Relaxed surfaces of Al2Ge2TeSe (R3m)

Miller indices refer to the conventional cell with roughly a = 4.0 Å, c = 34.3 Å. A slab's termination, or an adsorbate's site, needn't be the most stable one. Unless it was free, the lattice is the bulk crystal's, which may come from another functional.

A (0001) slab (2 Al, 2 Ge, 1 Se and 1 Te atoms), relaxed in r2SCAN+rVV10 with the first 2 atoms held:
6
Lattice="3.959 0 0 -1.9795 3.4286 0 0 0 22.34" pbc="T T F"
Ge 1.979 1.143 10.596
Ge 0 2.286 11.452
Se 0 0 7.136
Al 1.979 1.143 8.153
Al 0 2.286 13.898
Te 0 0 15.205

A (11-20) slab (12 Al, 12 Ge, 6 Se and 6 Te atoms), relaxed in r2SCAN+rVV10:
36
Lattice="6.8571 0 0 2.2857 11.5522 0 0 0 24.1574" pbc="T T F"
Te 6.692 3.78 6.635
Ge 7.119 11.23 6.654
Se 2.229 7.679 7.344
Al 1.96 2.721 7.46
Ge 2.709 0.381 7.556
Al 7.157 8.975 7.659
Al 5.695 2.92 8.888
Ge 5.621 0.457 9.011
Te 3.399 4.263 9.026
Se 5.683 7.699 9.18
Al 3.371 8.615 9.166
Ge 3.374 11.078 9.167
Te 6.816 4.192 10.975
Ge 2.283 0.507 11.128
Al 2.294 2.968 11.107
Al 6.812 8.681 11.131
Ge 6.845 11.139 11.055
Se 2.225 7.655 11.154
Ge 5.712 0.507 13.029
Se 5.654 7.655 13.004
Al 3.384 8.681 13.027
Al 5.722 2.968 13.05
Ge 3.417 11.139 13.102
Te 3.388 4.192 13.183
Se 2.255 7.699 14.977
Al 6.8 8.615 14.992
Ge 6.803 11.078 14.99
Ge 2.193 0.457 15.147
Te 6.827 4.263 15.132
Al 2.267 2.92 15.27
Al 3.728 8.975 16.498
Ge 6.137 0.381 16.601
Al 5.388 2.721 16.698
Se 5.657 7.679 16.813
Te 3.263 3.78 17.523
Ge 3.69 11.23 17.504

A (0 1 -1 14) slab (12 Al, 12 Ge, 6 Se and 6 Te atoms), relaxed in r2SCAN+rVV10 with the first 18 atoms held:
36
Lattice="3.959 0 0 0 19.7345 0 0 0 28.8389" pbc="T T F"
Al 1.979 13.975 11.303
Te 1.979 5.785 11.674
Se 1.979 9.671 13.151
Al 1.979 1.313 13.289
Al 0 11.195 13.31
Ge 1.979 15.406 13.285
Ge 0 16.834 13.31
Te 0 3.005 13.681
Se 0 6.891 15.158
Al 1.979 8.415 15.317
Ge 0 12.627 15.292
Ge 1.979 14.054 15.317
Al 0 18.267 15.296
Te 1.979 0.226 15.688
Se 1.979 4.111 17.165
Ge 1.979 9.847 17.299
Ge 0 11.274 17.324
Al 1.979 15.488 17.303
Se 0 18.208 7.552
Al 1.979 19.441 8.436
Ge 0 3.175 9.019
Se 1.979 15.139 9.128
Al 0 16.62 9.427
Ge 1.979 1.854 9.484
Se 0 12.455 11.161
Ge 1.979 19.611 11.232
Al 0 4.249 11.332
Ge 0 18.161 11.304
Al 0 5.433 17.189
Te 0 17.156 17.73
Ge 1.979 7.661 18.639
Al 0 12.629 19.345
Ge 0 6.58 19.57
Te 1.979 14.301 19.759
Al 1.979 9.549 20.12
Te 0 10.82 21.331

A (0 1 -1 14) slab (12 Al, 12 Ge, 6 Se and 6 Te atoms), relaxed in r2SCAN+rVV10 with the first 18 atoms held:
36
Lattice="3.959 0 0 0 19.7345 0 0 0 28.8389" pbc="T T F"
Al 1.979 13.975 11.303
Te 1.979 5.785 11.674
Se 1.979 9.671 13.151
Al 1.979 1.313 13.289
Al 0 11.195 13.31
Ge 1.979 15.406 13.285
Ge 0 16.834 13.31
Te 0 3.005 13.681
Se 0 6.891 15.158
Al 1.979 8.415 15.317
Ge 0 12.627 15.292
Ge 1.979 14.054 15.317
Al 0 18.267 15.296
Te 1.979 0.226 15.688
Se 1.979 4.111 17.165
Ge 1.979 9.847 17.299
Ge 0 11.274 17.324
Al 1.979 15.488 17.303
Se 0 18.268 7.568
Al 1.979 19.476 8.483
Ge 0 3.201 9.004
Se 1.979 15.16 9.122
Al 0 16.638 9.418
Ge 1.979 1.896 9.521
Se 0 12.461 11.15
Ge 1.979 19.612 11.233
Al 0 4.247 11.347
Ge 0 18.161 11.308
Al 0 5.452 17.26
Te 0 17.156 17.732
Ge 1.979 7.518 18.381
Al 0 12.565 19.383
Ge 0 6.729 19.643
Te 1.979 14.255 19.757
Al 1.979 9.362 19.971
Te 0 10.63 21.237

A (0 1 -1 11) slab (10 Al, 10 Ge, 5 Se and 5 Te atoms), relaxed in r2SCAN+rVV10 with the first 12 atoms held:
30
Lattice="3.959 0 0 1.9795 17.0732 0 0 0 27.1907" pbc="T T F"
Ge 1.979 5.005 11.251
Al 3.959 0.826 11.77
Se 3.959 16.367 11.791
Al 3.959 8.083 12.911
Te 1.979 9.81 13.101
Ge 1.979 3.901 13.427
Ge 3.959 2.481 13.57
Se 1.979 13.842 14.111
Al 3.959 15.375 14.09
Al 1.979 5.558 15.23
Te 3.959 7.285 15.421
Ge 3.959 1.377 15.747
Se 1.978 4.541 7.518
Al 3.958 5.781 8.324
Ge 3.959 8.092 8.836
Ge 1.98 9.378 9.167
Se 3.958 1.719 9.445
Al 1.979 3.198 9.607
Te 3.959 12.797 10.556
Al 1.98 11.24 10.795
Ge 3.959 6.437 11.006
Ge 3.959 17.03 15.925
Al 1.981 12.483 16.149
Se 3.96 11.176 16.184
Al 3.959 2.897 17.629
Te 1.98 4.642 17.797
Ge 1.983 13.902 18.248
Al 3.959 16.773 18.415
Ge 3.962 14.486 19.442
Te 3.959 1.11 19.586
